Relaxed point defects in GaAlN2 (P3m1)

Each is one defect in a periodic cell, named by the atoms that it adds and removes. Nearby atoms may have rearranged, and its site needn't be the most stable one. Unless it was free, the lattice is the bulk crystal's, which may come from another functional.

Al in place of one N atom (Al17Ga16N31, charge -3, atomic moments summing to 0.4 μB), loosely relaxed in r2SCAN:
64
Lattice="1.5717 8.1668 -5.0931 1.5717 8.1668 5.0931 7.8585 -2.7223 -5.0931" pbc="T T T"
N 9.422 5.454 -8.281
Al 9.444 7.341 -7.659
Al 7.873 4.587 -7.62
Al 9.492 9.024 -5.9
N 7.881 -0.869 -5.772
N 6.31 1.829 -5.782
N 4.67 4.508 -5.765
N 7.84 4.528 -5.774
N 6.192 7.206 -5.763
N 7.976 10.231 -5.839
N 3.161 7.282 -5.747
Ga 7.874 2.742 -5.157
Ga 9.457 5.647 -5.154
Ga 4.734 2.697 -5.092
Ga 6.259 5.397 -5.111
Ga 4.718 8.157 -5.066
Ga 6.353 10.87 -5.089
Ga 9.432 11.229 -5.018
Ga 7.943 7.638 -4.932
N 6.199 -0.021 -3.257
N 3.245 10.905 -3.263
N 7.849 2.792 -3.248
N 3.141 5.438 -3.157
N 4.748 2.703 -3.136
N 6.246 5.439 -3.141
N 4.69 8.16 -3.119
N 6.311 10.881 -3.132
N 9.442 10.919 -3.111
N 7.839 13.593 -3.117
N 7.785 8.131 -2.945
Al 6.364 1.788 -2.621
Al 1.59 4.515 -2.578
Al 4.7 4.512 -2.559
Al 7.844 4.55 -2.577
Al 9.443 7.223 -2.577
Al 3.112 7.268 -2.561
Al 4.712 9.984 -2.55
Al 7.859 9.959 -2.563
Al 6.271 12.683 -2.555
Al 4.713 -0.914 -2.55
Al 3.213 1.775 -2.511
Al 6.223 7.24 -2.508
N 3.048 13.042 -0.8
N 4.691 4.521 -0.673
N 1.578 4.555 -0.699
N 7.808 4.75 -0.696
N 3.137 7.185 -0.7
N 6.212 7.249 -0.651
N 4.828 9.935 -0.684
N 3.238 1.779 -0.648
Ga 1.63 2.726 -0.094
Ga 7.828 8.159 -0.087
Ga 0.022 0.061 -0.043
Ga 3.131 5.433 -0.012
Ga 6.212 5.486 0.021
Ga 4.656 8.142 0.004
Ga 4.674 13.612 -0.027
Ga 3.063 10.302 0.198
N 3.16 5.43 1.942
N 4.704 8.141 1.977
N 1.568 8.095 2.068
N 3.238 10.857 2.172
Al 1.526 4.56 2.442
Al 3.129 7.237 2.556
